Relaxed structures: R3m KNO3(11-20) on R-3m MgAl2Se4(0001)

4 cells of KNO3(11-20) on 8 of MgAl2Se4(0001), with [2-201] along [10-10]; the film is strained by +2.8% and −2.2% in the plane and +0.2% along its normal. The learned potential PET-MAD placed the film on the substrate, for up to three pairs of terminations. DFT then relaxed up to 6 Å on each side of the interface, with the rest of the substrate held and the rest of the film rigid, and the same atoms of each slab alone.

The interface (32 Al, 28 K, 16 Mg, 28 N, 84 O and 64 Se atoms), relaxed in r2SCAN+rVV10:
252
Lattice="0 6.7102 0 -15.4966 0 0 0 0 57.6" pbc="T T F"
Se -13.556 1.104 7.209
Se -9.682 1.104 7.209
Se -5.808 1.104 7.209
Se -1.934 1.104 7.209
Se -15.493 4.459 7.209
Se -11.619 4.459 7.209
Se -7.745 4.459 7.209
Se -3.871 4.459 7.209
Al -15.494 2.222 8.269
Al -11.62 2.222 8.269
Al -7.746 2.222 8.269
Al -3.872 2.222 8.269
Al -13.557 5.577 8.269
Al -9.683 5.577 8.269
Al -5.809 5.577 8.269
Al -1.935 5.577 8.269
Se -11.622 2.236 10.552
Se -7.748 2.236 10.552
Se -3.873 2.236 10.552
Se 0.001 2.236 10.552
Se -13.559 5.591 10.552
Se -9.685 5.591 10.552
Se -5.81 5.591 10.552
Se -1.936 5.591 10.552
Mg -13.56 1.118 11.986
Mg -9.685 1.118 11.986
Mg -5.811 1.118 11.986
Mg -1.937 1.118 11.986
Mg -11.623 4.473 11.986
Mg -7.748 4.473 11.986
Mg -3.874 4.473 11.986
Mg 0 4.473 11.986
Se -11.623 0 13.419
Se -7.748 0 13.419
Se -3.874 0 13.419
Se 0 0 13.419
Se -13.56 3.355 13.419
Se -9.685 3.355 13.419
Se -5.811 3.355 13.419
Se -1.937 3.355 13.419
Al -11.623 0 15.704
Al -7.748 0 15.704
Al -3.874 0 15.704
Al 0 0 15.704
Al -13.56 3.355 15.704
Al -9.685 3.355 15.704
Al -5.811 3.355 15.704
Al -1.937 3.355 15.704
Se -13.56 1.118 16.756
Se -9.685 1.118 16.756
Se -5.811 1.118 16.756
Se -1.937 1.118 16.756
Se -11.623 4.473 16.756
Se -7.748 4.473 16.756
Se -3.874 4.473 16.756
Se 0 4.473 16.756
Se -11.623 0 20.074
Se -7.748 0 20.074
Se -3.874 0 20.074
Se 0 0 20.074
Se -13.56 3.355 20.074
Se -9.685 3.355 20.074
Se -5.811 3.355 20.074
Se -1.937 3.355 20.074
Al -13.56 1.118 21.126
Al -9.685 1.118 21.126
Al -5.811 1.118 21.126
Al -1.937 1.118 21.126
Al -11.623 4.473 21.126
Al -7.748 4.473 21.126
Al -3.874 4.473 21.126
Al 0 4.473 21.126
Se -13.56 1.118 23.411
Se -9.685 1.118 23.411
Se -5.811 1.118 23.411
Se -1.937 1.118 23.411
Se -11.623 4.473 23.411
Se -7.748 4.473 23.411
Se -3.874 4.473 23.411
Se 0 4.473 23.411
Mg -11.623 0 24.843
Mg -7.748 0 24.843
Mg -3.874 0 24.843
Mg 0 0 24.843
Mg -13.56 3.355 24.843
Mg -9.685 3.355 24.843
Mg -5.811 3.355 24.843
Mg -1.937 3.355 24.843
Se -11.626 2.235 26.264
Se -7.749 2.238 26.303
Se -3.877 2.237 26.3
Se -0.009 2.237 26.256
Se -13.552 5.591 26.285
Se -9.685 5.596 26.278
Se -5.812 5.59 26.277
Se -1.93 5.587 26.278
Al -11.627 2.237 28.546
Al -0.008 2.219 28.535
Al -3.886 2.228 28.59
Al -7.763 2.251 28.595
Al -13.562 5.601 28.572
Al -9.694 5.59 28.563
Al -5.8 5.574 28.561
Al -1.918 5.587 28.564
Se -15.483 0.01 29.614
Se -11.617 0.012 29.629
Se -13.586 3.338 29.583
Se -1.931 3.347 29.629
Se -9.721 3.369 29.62
Se -7.745 6.7 29.617
Se -3.856 6.683 29.61
Se -5.818 3.358 29.658
O -8.509 2.195 32.372
O -12.456 4.193 32.373
O -1.025 5.636 32.407
O -4.96 0.741 32.454
O -0.825 0.969 33.119
K -11.191 1.869 33.148
K -15.1 3.413 33.125
O -4.599 2.732 33.238
O -8.548 4.208 33.186
K -3.564 5.147 33.16
N -0.559 6.462 33.23
K -7.405 6.625 33.207
N -4.456 1.495 33.319
N -8.206 3.006 33.279
N -12.076 4.93 33.315
O -12.277 6.161 33.274
O -15.345 6.053 34.183
O -3.826 0.995 34.289
O -7.598 2.602 34.299
O -11.523 4.414 34.321
O -9.557 0.198 34.785
O -13.412 1.903 34.779
O -1.792 3.553 34.769
O -5.707 5.164 34.839
O -14.252 3.6 35.838
N -2.047 4.136 35.848
O -2.608 5.259 35.834
O -6.509 0.178 35.885
N -9.804 0.781 35.866
K -1.544 1.03 35.863
O -10.364 1.905 35.852
N -13.674 2.488 35.857
K -5.418 2.678 35.93
K -9.282 4.379 35.894
N -5.937 5.772 35.912
K -13.173 6.092 35.906
O -13.4 1.937 36.949
O -1.783 3.583 36.941
O -9.535 0.227 36.955
O -5.635 5.246 37.007
O -3.867 1.015 37.506
O -7.741 2.692 37.506
O -11.615 4.37 37.506
O -15.49 6.048 37.506
K -7.278 0.226 38.601
O -0.409 1.165 38.605
N -3.992 1.627 38.603
K -11.152 1.903 38.601
O -4.283 2.842 38.605
N -7.866 3.304 38.603
K -15.027 3.581 38.601
O -8.157 4.52 38.605
N -11.74 4.982 38.603
K -3.404 5.258 38.601
O -12.032 6.197 38.605
N -0.118 6.659 38.603
O -3.871 1.012 39.699
O -7.746 2.689 39.699
O -11.62 4.367 39.699
O -15.494 6.044 39.699
O -9.678 0.176 40.23
O -13.552 1.854 40.23
O -1.93 3.531 40.23
O -5.804 5.209 40.23
O -6.22 0.326 41.328
N -9.803 0.788 41.327
K -1.467 1.065 41.324
O -10.095 2.003 41.328
N -13.677 2.465 41.327
K -5.341 2.742 41.324
O -13.969 3.681 41.328
N -2.055 4.143 41.327
K -9.215 4.42 41.324
O -2.346 5.359 41.328
N -5.929 5.821 41.327
K -13.09 6.097 41.324
O -9.683 0.173 42.422
O -13.557 1.85 42.422
O -1.934 3.528 42.422
O -5.809 5.205 42.422
O -3.867 1.015 42.953
O -7.741 2.692 42.953
O -11.615 4.37 42.953
O -15.49 6.048 42.953
K -7.278 0.226 44.048
K -11.152 1.903 44.048
K -15.027 3.581 44.048
K -3.404 5.258 44.048
O -0.409 1.165 44.052
N -3.992 1.627 44.05
O -4.283 2.842 44.052
N -7.866 3.304 44.05
O -8.157 4.52 44.052
N -11.74 4.982 44.05
O -12.032 6.197 44.052
N -0.118 6.659 44.05
O -3.871 1.012 45.146
O -7.746 2.689 45.146
O -11.62 4.367 45.146
O -15.494 6.044 45.146
O -9.523 0.236 45.711
O -13.397 1.913 45.711
O -1.775 3.591 45.711
O -5.649 5.269 45.711
O -6.489 0.228 46.808
N -9.795 0.79 46.798
K -1.547 1.038 46.782
O -10.363 1.906 46.808
N -13.669 2.467 46.798
K -5.421 2.716 46.782
O -14.238 3.583 46.808
N -2.047 4.145 46.798
K -9.296 4.393 46.782
O -2.615 5.261 46.808
N -5.921 5.822 46.798
K -13.17 6.071 46.782
O -9.546 0.209 47.879
O -13.42 1.887 47.879
O -1.798 3.564 47.879
O -5.672 5.242 47.879
O -3.786 1.026 48.427
O -7.66 2.703 48.427
O -11.534 4.381 48.427
O -15.408 6.058 48.427
N -4.359 1.5 49.442
N -8.233 3.178 49.442
N -12.107 4.855 49.442
N -0.484 6.533 49.442
K -7.335 0.125 49.508
O -0.702 1.047 49.514
K -11.21 1.803 49.508
O -4.576 2.725 49.514
K -15.084 3.481 49.508
O -8.45 4.403 49.514
K -3.461 5.158 49.508
O -12.324 6.08 49.514
O -4.74 0.732 50.354
O -8.614 2.409 50.354
O -12.488 4.087 50.354
O -0.866 5.764 50.354

The strained slab of R3m KNO3(11-20) alone (28 K, 28 N and 84 O atoms), relaxed in r2SCAN+rVV10:
140
Lattice="0 6.7102 0 -15.4966 0 0 0 0 32" pbc="T T F"
O -4.767 0.697 6.998
O -8.641 2.375 6.998
O -12.515 4.053 6.998
O -0.892 5.73 6.998
K -7.352 0.093 7.828
O -0.726 1.018 7.837
K -11.226 1.771 7.828
O -4.6 2.695 7.837
K -15.1 3.449 7.828
O -8.474 4.372 7.837
K -3.478 5.126 7.828
O -12.348 6.05 7.837
N -4.373 1.468 7.904
N -8.247 3.146 7.904
N -12.121 4.824 7.904
N -0.499 6.501 7.904
O -3.775 0.995 8.908
O -7.649 2.673 8.908
O -11.524 4.351 8.908
O -15.398 6.028 8.908
O -9.548 0.19 9.452
O -13.422 1.867 9.452
O -1.8 3.545 9.452
O -5.674 5.223 9.452
O -6.497 0.21 10.525
N -9.802 0.769 10.535
K -1.543 1.016 10.545
O -10.371 1.887 10.525
N -13.676 2.447 10.535
K -5.417 2.694 10.545
O -14.246 3.565 10.525
N -2.054 4.124 10.535
K -9.292 4.372 10.545
O -2.623 5.242 10.525
N -5.928 5.802 10.535
K -13.166 6.049 10.545
O -9.527 0.215 11.623
O -13.402 1.892 11.623
O -1.779 3.57 11.623
O -5.653 5.247 11.623
O -3.873 1.001 12.18
O -7.747 2.679 12.18
O -11.621 4.356 12.18
O 0.001 6.034 12.18
K -7.284 0.212 13.274
O -0.415 1.151 13.278
N -3.998 1.613 13.277
K -11.159 1.889 13.274
O -4.289 2.828 13.278
N -7.872 3.29 13.277
K -15.033 3.567 13.274
O -8.164 4.506 13.278
N -11.746 4.968 13.277
K -3.41 5.245 13.274
O -12.038 6.183 13.278
N -0.124 6.645 13.277
O -3.877 0.998 14.372
O -7.752 2.675 14.372
O -11.626 4.353 14.372
O -0.003 6.03 14.372
O -9.684 0.162 14.903
O -13.559 1.84 14.903
O -1.936 3.517 14.903
O -5.81 5.195 14.903
O -6.226 0.312 16.002
N -9.809 0.774 16
K -1.473 1.051 15.998
O -10.101 1.99 16.002
N -13.683 2.451 16
K -5.347 2.728 15.998
O -13.975 3.667 16.002
N -2.061 4.129 16
K -9.221 4.406 15.998
O -2.352 5.345 16.002
N -5.935 5.807 16
K -13.096 6.083 15.998
O -9.689 0.159 17.096
O -13.563 1.836 17.096
O -1.941 3.514 17.096
O -5.815 5.192 17.096
O -3.873 1.001 17.627
O -7.747 2.679 17.627
O -11.621 4.356 17.627
O 0.001 6.034 17.627
K -7.284 0.212 18.721
O -0.415 1.151 18.725
N -3.998 1.613 18.724
K -11.159 1.889 18.721
O -4.289 2.828 18.725
N -7.872 3.29 18.724
K -15.033 3.567 18.721
O -8.164 4.506 18.725
N -11.746 4.968 18.724
K -3.41 5.245 18.721
O -12.038 6.183 18.725
N -0.124 6.645 18.724
O -3.877 0.998 19.819
O -7.752 2.675 19.819
O -11.626 4.353 19.819
O -0.003 6.03 19.819
O -9.529 0.222 20.385
O -13.403 1.9 20.385
O -1.781 3.577 20.385
O -5.655 5.255 20.385
O -6.495 0.214 21.482
N -9.801 0.776 21.471
K -1.554 1.024 21.456
O -10.37 1.892 21.482
N -13.675 2.453 21.471
K -5.428 2.702 21.456
O -14.244 3.569 21.482
N -2.053 4.131 21.471
K -9.302 4.379 21.456
O -2.621 5.247 21.482
N -5.927 5.808 21.471
K -13.176 6.057 21.456
O -9.552 0.195 22.552
O -13.426 1.873 22.552
O -1.804 3.55 22.552
O -5.678 5.228 22.552
O -3.792 1.012 23.101
O -7.666 2.689 23.101
O -11.54 4.367 23.101
O -15.414 6.045 23.101
N -4.365 1.486 24.116
N -8.239 3.164 24.116
N -12.113 4.841 24.116
N -0.49 6.519 24.116
K -7.341 0.112 24.181
O -0.708 1.034 24.188
K -11.216 1.789 24.181
O -4.582 2.711 24.188
K -15.09 3.467 24.181
O -8.456 4.389 24.188
K -3.467 5.144 24.181
O -12.331 6.066 24.188
O -4.746 0.718 25.027
O -8.62 2.396 25.027
O -12.495 4.073 25.027
O -0.872 5.751 25.027
